Relaxed structures from a DFT study of CH3NCH adsorbed on Si-terminated Mo5Si3(110)

They can include metastable forms and reference structures, such as a clean host or a free molecule. Learned potentials proposed many of the starting structures, and made any amorphous part.

A slab (C2H4Mo30NSi24), relaxed in rev-vdW-DF2 with the first 21 atoms held:
61
Lattice="10.0396 0 0 -0.743 10.012 0 0 0 22.5" pbc="T T F"
Si 9.141 0.834 6
Si 7.344 2.503 6
Si 5.547 4.172 6
Si 3.75 5.84 6
Si 1.953 7.509 6
Si 0.156 9.178 6
Mo 6.842 0.161 7.01
Mo 1.4 1.508 7.01
Mo 3.248 3.498 7.01
Mo 7.846 4.845 7.01
Mo -0.346 6.835 7.01
Mo 4.251 8.183 7.01
Si 4.121 0.834 7.129
Si 0.527 4.172 7.129
Si 6.973 7.509 7.129
Mo 8.93 2.409 8.058
Mo 5.758 2.597 8.058
Mo 5.335 5.746 8.058
Mo 2.164 5.935 8.058
Mo 1.741 9.083 8.058
Mo 8.61 9.272 8.058
Si 0.77 0.835 9.382
Si 7.458 0.821 9.397
Mo 3.223 1.666 9.413
Mo 1.397 3.356 9.421
Si 3.857 4.19 9.372
Si 7.221 4.186 9.374
Mo -0.358 4.998 9.425
Mo 7.852 6.697 9.414
Si 0.283 7.516 9.385
Si 3.618 7.513 9.369
Mo 6.069 8.333 9.443
Mo 4.986 0.023 9.524
Mo 8.922 2.411 10.719
Mo 5.74 2.586 10.684
Mo 2.162 5.936 10.723
Mo 8.602 9.279 10.738
Mo 5.322 5.77 10.756
Mo 1.782 9.117 10.751
Mo 1.376 1.535 11.737
Mo 3.214 3.504 11.715
Mo 7.857 4.861 11.721
Mo -0.349 6.835 11.733
Si 0.515 4.18 11.828
Si 7.037 7.462 11.775
Mo 4.271 8.09 11.815
Mo 6.799 0.132 11.869
Si 3.989 0.957 11.921
Si 7.358 2.537 12.725
Si 5.542 4.134 12.732
Si 9.138 0.833 12.787
Si 3.719 5.775 12.821
Si 1.929 7.496 12.765
Si 0.171 9.187 12.761
C 5.129 0.518 13.377
N 4.84 9.24 13.487
H 5.263 1.19 14.239
H 6.016 7.911 14.623
C 5.35 8.767 14.779
H 5.901 9.573 15.291
H 4.496 8.45 15.4

A slab (C2H4Mo30NSi24), relaxed in rev-vdW-DF2 with the first 21 atoms held:
61
Lattice="10.0396 0 0 -0.743 10.012 0 0 0 22.5" pbc="T T F"
Si 9.141 0.834 6
Si 7.344 2.503 6
Si 5.547 4.172 6
Si 3.75 5.84 6
Si 1.953 7.509 6
Si 0.156 9.178 6
Mo 6.842 0.161 7.01
Mo 1.4 1.508 7.01
Mo 3.248 3.498 7.01
Mo 7.846 4.845 7.01
Mo -0.346 6.835 7.01
Mo 4.251 8.183 7.01
Si 4.121 0.834 7.129
Si 0.527 4.172 7.129
Si 6.973 7.509 7.129
Mo 8.93 2.409 8.058
Mo 5.758 2.597 8.058
Mo 5.335 5.746 8.058
Mo 2.164 5.935 8.058
Mo 1.741 9.083 8.058
Mo 8.61 9.272 8.058
Mo 4.999 0.017 9.43
Si 0.781 0.827 9.381
Si 7.458 0.846 9.39
Mo 3.24 1.652 9.431
Mo 1.405 3.354 9.422
Si 3.884 4.162 9.394
Si 7.228 4.18 9.435
Mo -0.353 4.992 9.413
Mo 7.86 6.694 9.412
Si 0.283 7.505 9.38
Si 3.612 7.517 9.381
Mo 6.092 8.328 9.415
Mo 8.966 2.406 10.731
Mo 5.332 5.79 10.727
Mo 2.134 5.908 10.735
Mo 1.744 9.088 10.732
Mo 8.593 9.243 10.723
Mo 5.758 2.593 10.823
Mo 6.802 0.034 11.729
Mo 1.415 1.519 11.74
Mo 3.127 3.442 11.738
Mo -0.39 6.79 11.734
Mo 4.261 8.203 11.736
Si 4.112 0.821 11.824
Si 0.493 4.175 11.817
Si 6.983 7.493 11.801
Mo 7.893 4.907 11.903
Si 9.147 0.758 12.738
Si 7.362 2.309 12.741
Si 5.373 4.197 12.7
Si 3.684 5.84 12.743
Si 1.933 7.507 12.76
Si 0.152 9.154 12.757
C 7.748 3.739 13.841
N 6.715 4.69 13.841
H 6.023 6.552 14.548
H 8.543 3.847 14.585
C 6.665 5.725 14.879
H 7.68 6.107 15.062
H 6.253 5.293 15.806

A slab (C2H4Mo30NSi24), relaxed in rev-vdW-DF2 with the first 21 atoms held:
61
Lattice="10.0396 0 0 -0.743 10.012 0 0 0 22.5" pbc="T T F"
Si 9.141 0.834 6
Si 7.344 2.503 6
Si 5.547 4.172 6
Si 3.75 5.84 6
Si 1.953 7.509 6
Si 0.156 9.178 6
Mo 6.842 0.161 7.01
Mo 1.4 1.508 7.01
Mo 3.248 3.498 7.01
Mo 7.846 4.845 7.01
Mo -0.346 6.835 7.01
Mo 4.251 8.183 7.01
Si 4.121 0.834 7.129
Si 0.527 4.172 7.129
Si 6.973 7.509 7.129
Mo 8.93 2.409 8.058
Mo 5.758 2.597 8.058
Mo 5.335 5.746 8.058
Mo 2.164 5.935 8.058
Mo 1.741 9.083 8.058
Mo 8.61 9.272 8.058
Mo 5.002 0.013 9.428
Si 0.771 0.831 9.379
Si 7.47 0.837 9.38
Mo 3.237 1.652 9.428
Mo 1.407 3.35 9.42
Si 3.877 4.174 9.38
Si 7.228 4.18 9.401
Mo -0.365 4.995 9.444
Mo 7.859 6.68 9.444
Si 0.27 7.499 9.383
Si 3.623 7.505 9.38
Mo 6.088 8.326 9.42
Mo 8.921 2.453 10.749
Mo 5.752 2.59 10.713
Mo 5.38 5.74 10.749
Mo 2.124 5.929 10.739
Mo 1.739 9.081 10.715
Mo 8.606 9.232 10.739
Mo 6.829 0.134 11.725
Mo 1.402 1.515 11.728
Mo 3.222 3.482 11.725
Mo 4.258 8.185 11.728
Si 4.116 0.829 11.834
Si 0.556 4.143 11.803
Si 6.941 7.537 11.802
Mo -0.339 6.842 11.897
Mo 7.819 4.817 11.956
Si 9.138 0.825 12.734
Si 3.741 5.836 12.734
Si 7.301 2.429 12.776
Si 5.476 4.123 12.775
Si 1.992 7.53 12.78
Si 0.174 9.219 12.78
C 9.192 6.301 13.905
N 8.314 5.358 14.007
H -0.451 6.735 14.844
C 7.841 4.861 15.292
H 8.043 3.782 15.374
H 6.751 5.001 15.369
H 8.343 5.398 16.112

A slab (C2H4Mo30NSi24), relaxed in rev-vdW-DF2 with the first 21 atoms held:
61
Lattice="10.0396 0 0 -0.743 10.012 0 0 0 22.5" pbc="T T F"
Si 9.141 0.834 6
Si 7.344 2.503 6
Si 5.547 4.172 6
Si 3.75 5.84 6
Si 1.953 7.509 6
Si 0.156 9.178 6
Mo 6.842 0.161 7.01
Mo 1.4 1.508 7.01
Mo 3.248 3.498 7.01
Mo 7.846 4.845 7.01
Mo -0.346 6.835 7.01
Mo 4.251 8.183 7.01
Si 4.121 0.834 7.129
Si 0.527 4.172 7.129
Si 6.973 7.509 7.129
Mo 8.93 2.409 8.058
Mo 5.758 2.597 8.058
Mo 5.335 5.746 8.058
Mo 2.164 5.935 8.058
Mo 1.741 9.083 8.058
Mo 8.61 9.272 8.058
Mo 5.012 0.017 9.425
Si 0.775 0.83 9.385
Si 7.476 0.841 9.388
Mo 3.243 1.645 9.421
Mo 1.419 3.341 9.408
Si 3.888 4.16 9.367
Si 7.229 4.164 9.359
Si 0.267 7.496 9.417
Si 3.634 7.516 9.37
Mo 6.099 8.324 9.417
Mo -0.341 4.977 9.522
Mo 7.862 6.673 9.453
Mo 5.755 2.604 10.71
Mo 5.353 5.747 10.737
Mo 2.166 5.915 10.706
Mo 1.753 9.092 10.718
Mo 8.61 9.259 10.736
Mo 8.964 2.463 10.752
Mo 6.848 0.166 11.739
Mo 1.417 1.507 11.741
Mo 3.246 3.483 11.713
Mo 4.281 8.213 11.716
Si 4.128 0.84 11.829
Mo 7.738 4.85 11.795
Si 6.928 7.56 11.793
Si 0.65 4.089 11.926
Mo -0.305 6.795 11.893
Si 3.757 5.863 12.724
Si 2.014 7.557 12.727
Si 9.148 0.855 12.758
Si 7.328 2.486 12.756
Si 5.479 4.151 12.81
Si 0.154 9.179 12.778
N 0.095 5.064 13.453
C 8.808 5.426 13.469
H 8.439 5.8 14.436
H 1.926 5.006 14.515
C 0.848 5.082 14.716
H 0.542 4.209 15.315
H 0.638 6.009 15.267
